Relaxed structures: Fm-3m CoSi2(110) on Immm Li2PdO2(001)

4 cells of CoSi2(110) on 7 of Li2PdO2(001), with [1-10] along [010]; the film is strained by −0.6% and −1.5% in the plane and +1.0% along its normal. The learned potential PET-MAD placed the film on the substrate, for up to three pairs of terminations. DFT then relaxed up to 6 Å on each side of the interface, with the rest of the substrate held and the rest of the film rigid, and the same atoms of each slab alone.

The interface (28 Co, 70 Li, 70 O, 35 Pd and 56 Si atoms), relaxed in r2SCAN+rVV10:
259
Lattice="0 3.7321 0 -20.9191 0 0 0 0 48" pbc="T T F"
Li -19.431 1.86 6.533
Li -16.442 1.86 6.533
Li -13.454 1.86 6.533
Li -10.466 1.86 6.533
Li -7.477 1.86 6.533
Li -4.489 1.86 6.533
Li -1.5 1.86 6.533
O -19.427 3.725 6.664
O -16.439 3.725 6.664
O -13.45 3.725 6.664
O -10.462 3.725 6.664
O -7.473 3.725 6.664
O -4.485 3.725 6.664
O -1.496 3.725 6.664
Pd -17.931 3.728 8.018
Pd -14.943 3.728 8.018
Pd -11.954 3.728 8.018
Pd -8.966 3.728 8.018
Pd -5.977 3.728 8.018
Pd -2.989 3.728 8.018
Pd -0.001 3.728 8.018
O -19.426 3.729 9.419
O -16.437 3.729 9.419
O -13.449 3.729 9.419
O -10.46 3.729 9.419
O -7.472 3.729 9.419
O -4.484 3.729 9.419
O -1.495 3.729 9.419
Li -19.426 1.862 9.886
Li -16.438 1.862 9.886
Li -13.449 1.862 9.886
Li -10.461 1.862 9.886
Li -7.472 1.862 9.886
Li -4.484 1.862 9.886
Li -1.495 1.862 9.886
Li -20.917 3.729 10.769
Li -17.928 3.729 10.769
Li -14.94 3.729 10.769
Li -11.951 3.729 10.769
Li -8.963 3.729 10.769
Li -5.975 3.729 10.769
Li -2.986 3.729 10.769
O -17.931 1.863 11.223
O -14.942 1.863 11.223
O -11.954 1.863 11.223
O -8.965 1.863 11.223
O -5.977 1.863 11.223
O -2.988 1.863 11.223
O 0 1.863 11.223
Pd -19.425 1.866 12.605
Pd -16.436 1.866 12.605
Pd -13.448 1.866 12.605
Pd -10.46 1.866 12.605
Pd -7.471 1.866 12.605
Pd -4.483 1.866 12.605
Pd -1.494 1.866 12.605
O -17.931 1.866 13.992
O -14.942 1.866 13.992
O -11.954 1.866 13.992
O -8.965 1.866 13.992
O -5.977 1.866 13.992
O -2.988 1.866 13.992
O 0 1.866 13.992
Li -17.931 0 14.438
Li -14.942 0 14.438
Li -11.954 0 14.438
Li -8.965 0 14.438
Li -5.977 0 14.438
Li -2.988 0 14.438
Li 0 0 14.438
Li -19.425 1.866 15.351
Li -16.436 1.866 15.351
Li -13.448 1.866 15.351
Li -10.46 1.866 15.351
Li -7.471 1.866 15.351
Li -4.483 1.866 15.351
Li -1.494 1.866 15.351
O -19.425 0 15.798
O -16.436 0 15.798
O -13.448 0 15.798
O -10.46 0 15.798
O -7.471 0 15.798
O -4.483 0 15.798
O -1.494 0 15.798
Pd -17.931 0 17.185
Pd -14.942 0 17.185
Pd -11.954 0 17.185
Pd -8.965 0 17.185
Pd -5.977 0 17.185
Pd -2.988 0 17.185
Pd 0 0 17.185
O -19.425 0 18.572
O -16.436 0 18.572
O -13.448 0 18.572
O -10.46 0 18.572
O -7.471 0 18.572
O -4.483 0 18.572
O -1.494 0 18.572
Li -19.425 1.866 19.018
Li -16.436 1.866 19.018
Li -13.448 1.866 19.018
Li -10.46 1.866 19.018
Li -7.471 1.866 19.018
Li -4.483 1.866 19.018
Li -1.494 1.866 19.018
Li -17.931 0 19.931
Li -14.942 0 19.931
Li -11.954 0 19.931
Li -8.965 0 19.931
Li -5.977 0 19.931
Li -2.988 0 19.931
Li 0 0 19.931
O -17.931 1.866 20.377
O -14.942 1.866 20.377
O -11.954 1.866 20.377
O -8.965 1.866 20.377
O -5.977 1.866 20.377
O -2.988 1.866 20.377
O 0 1.866 20.377
Pd -19.425 1.866 21.764
Pd -16.436 1.866 21.764
Pd -13.448 1.866 21.764
Pd -10.46 1.866 21.764
Pd -7.471 1.866 21.764
Pd -4.483 1.866 21.764
Pd -1.494 1.866 21.764
O -20.915 1.867 23.146
O -14.943 1.867 23.146
O -11.958 1.867 23.145
O -5.98 1.867 23.148
O -17.931 1.867 23.15
O -8.966 1.868 23.154
O -2.989 1.867 23.159
Li -20.903 0.001 23.605
Li -17.933 0.001 23.599
Li -14.938 0.001 23.593
Li -11.971 0.002 23.593
Li -8.972 0.002 23.605
Li -5.989 0.001 23.616
Li -2.988 0.001 23.605
Li -19.419 1.867 24.492
Li -16.433 1.868 24.473
Li -13.455 1.867 24.482
Li -10.479 1.869 24.477
Li -7.475 1.868 24.498
Li -4.499 1.868 24.496
Li -1.476 1.868 24.487
O -16.428 0.002 24.942
O -13.463 0.001 24.95
O -10.506 0.003 24.94
O -19.412 0 24.971
O -7.469 0.001 24.982
O -4.533 0.002 24.973
O -1.44 0.002 24.953
Pd -9.006 0.005 26.341
Pd -2.979 0.004 26.32
Pd -20.895 0.003 26.38
Pd -17.907 0.003 26.359
Pd -14.949 0.003 26.356
Pd -11.98 0.004 26.358
Pd -5.997 0.003 26.403
O -16.425 0.005 27.682
O -10.489 0.009 27.667
O -4.427 0.005 27.696
O -1.508 0.006 27.664
O -19.35 0.002 27.788
O -13.481 0.002 27.778
O -7.579 0.004 27.758
Li -4.476 1.872 27.849
Li -19.325 1.868 27.875
Li -16.402 1.871 27.861
Li -13.497 1.868 27.885
Li -10.558 1.875 27.855
Li -7.575 1.87 27.854
Li -1.421 1.872 27.856
Co -18.98 3.731 29.989
Co -13.614 3.731 29.976
Co -8.32 3.73 30.102
Co -3.233 3.73 30.246
Si -20.344 1.865 30.313
Si -17.615 1.865 30.282
Si -14.981 1.865 30.275
Si -12.238 1.865 30.283
Si -9.679 1.864 30.333
Si -6.991 1.864 30.391
Si -4.549 1.864 30.446
Si -1.904 1.864 30.413
Si -17.641 3.731 32.032
Si -14.913 3.731 32.033
Si -12.381 3.73 32.048
Co -16.282 1.865 32.09
Co -11.023 1.864 32.146
Si -20.156 3.731 32.068
Si -9.671 3.73 32.072
Si -7.144 3.73 32.131
Co -0.565 1.864 32.224
Si -4.484 3.73 32.182
Si -1.916 3.73 32.153
Co -5.823 1.864 32.287
Si -17.551 1.864 34.017
Si -14.986 1.864 34.011
Si -12.337 1.864 34.028
Si -9.753 1.864 34.04
Co -18.868 3.73 33.99
Co -13.661 3.73 33.978
Co -8.445 3.73 34.02
Co -3.184 3.73 34.049
Si -20.177 1.864 34.067
Si -7.152 1.864 34.092
Si -4.477 1.864 34.087
Si -1.884 1.864 34.063
Co -16.27 1.864 35.928
Co -11.04 1.864 35.928
Co -5.81 1.864 35.928
Co -0.58 1.864 35.928
Si -20.181 3.73 35.929
Si -17.589 3.729 35.928
Si -14.951 3.73 35.929
Si -12.359 3.729 35.928
Si -9.721 3.73 35.929
Si -7.129 3.729 35.928
Si -4.491 3.73 35.929
Si -1.899 3.729 35.928
Si -20.198 1.861 37.793
Si -17.572 1.862 37.79
Si -14.968 1.861 37.793
Si -12.342 1.862 37.79
Si -9.738 1.861 37.793
Si -7.112 1.862 37.79
Si -4.508 1.861 37.793
Si -1.882 1.862 37.79
Co -18.886 3.726 37.838
Co -13.656 3.726 37.838
Co -8.427 3.726 37.838
Co -3.197 3.726 37.838
Co -16.275 1.861 39.662
Co -11.046 1.861 39.662
Co -5.816 1.861 39.662
Co -0.586 1.861 39.662
Si -20.178 3.729 39.727
Si -17.599 3.729 39.731
Si -14.948 3.729 39.727
Si -12.369 3.729 39.731
Si -9.719 3.729 39.727
Si -7.139 3.729 39.731
Si -4.489 3.729 39.727
Si -1.909 3.729 39.731
Si -20.197 1.864 41.531
Si -17.585 1.866 41.528
Si -14.967 1.864 41.531
Si -12.355 1.866 41.528
Si -9.738 1.864 41.531
Si -7.126 1.866 41.528
Si -4.508 1.864 41.531
Si -1.896 1.866 41.528
Co -18.892 3.73 41.593
Co -13.662 3.73 41.593
Co -8.433 3.73 41.593
Co -3.203 3.73 41.593

The strained slab of Fm-3m CoSi2(110) alone (28 Co and 56 Si atoms), relaxed in r2SCAN+rVV10:
84
Lattice="0 3.7321 0 -20.9191 0 0 0 0 25.6" pbc="T T F"
Co -18.905 0 7.076
Co -13.675 0 7.076
Co -8.445 0 7.076
Co -3.216 0 7.076
Si -20.23 1.866 7.184
Si -17.58 1.866 7.185
Si -15 1.866 7.184
Si -12.35 1.866 7.185
Si -9.77 1.866 7.184
Si -7.12 1.866 7.185
Si -4.54 1.866 7.184
Si -1.891 1.866 7.185
Si -20.186 0 8.989
Si -17.623 0 8.988
Si -14.956 0 8.989
Si -12.393 0 8.988
Si -9.726 0 8.989
Si -7.164 0 8.988
Si -4.496 0 8.989
Si -1.934 0 8.988
Co -16.29 1.866 9.034
Co -11.06 1.866 9.034
Co -5.83 1.866 9.034
Co -0.6 1.866 9.034
Si -20.214 1.866 10.913
Si -17.593 1.866 10.914
Si -14.985 1.866 10.913
Si -12.363 1.866 10.914
Si -9.755 1.866 10.913
Si -7.133 1.866 10.914
Si -4.525 1.866 10.913
Si -1.903 1.866 10.914
Co -18.904 3.732 10.893
Co -13.674 3.732 10.893
Co -8.444 3.732 10.893
Co -3.214 3.732 10.893
Si -20.199 0 12.8
Si -14.97 0 12.8
Si -9.74 0 12.8
Si -4.51 0 12.8
Co -16.288 1.866 12.8
Co -11.058 1.866 12.8
Co -5.829 1.866 12.8
Co -0.599 1.866 12.8
Si -17.607 3.731 12.8
Si -12.377 3.731 12.8
Si -7.148 3.731 12.8
Si -1.918 3.731 12.8
Si -20.216 1.863 14.665
Si -17.59 1.864 14.662
Si -14.987 1.863 14.665
Si -12.361 1.864 14.662
Si -9.757 1.863 14.665
Si -7.131 1.864 14.662
Si -4.527 1.863 14.665
Si -1.901 1.864 14.662
Co -18.905 3.728 14.709
Co -13.675 3.728 14.709
Co -8.445 3.728 14.709
Co -3.215 3.728 14.709
Co -16.294 1.863 16.533
Co -11.064 1.863 16.533
Co -5.834 1.863 16.533
Co -0.605 1.863 16.533
Si -20.197 3.731 16.599
Si -17.617 3.731 16.602
Si -14.967 3.731 16.599
Si -12.387 3.731 16.602
Si -9.737 3.731 16.599
Si -7.158 3.731 16.602
Si -4.508 3.731 16.599
Si -1.928 3.731 16.602
Si -20.216 1.866 18.403
Si -17.604 1.867 18.399
Si -14.986 1.866 18.403
Si -12.374 1.867 18.399
Si -9.756 1.866 18.403
Si -7.144 1.867 18.399
Si -4.527 1.866 18.403
Si -1.914 1.867 18.399
Co -18.911 0 18.465
Co -13.681 0 18.465
Co -8.451 0 18.465
Co -3.221 0 18.465
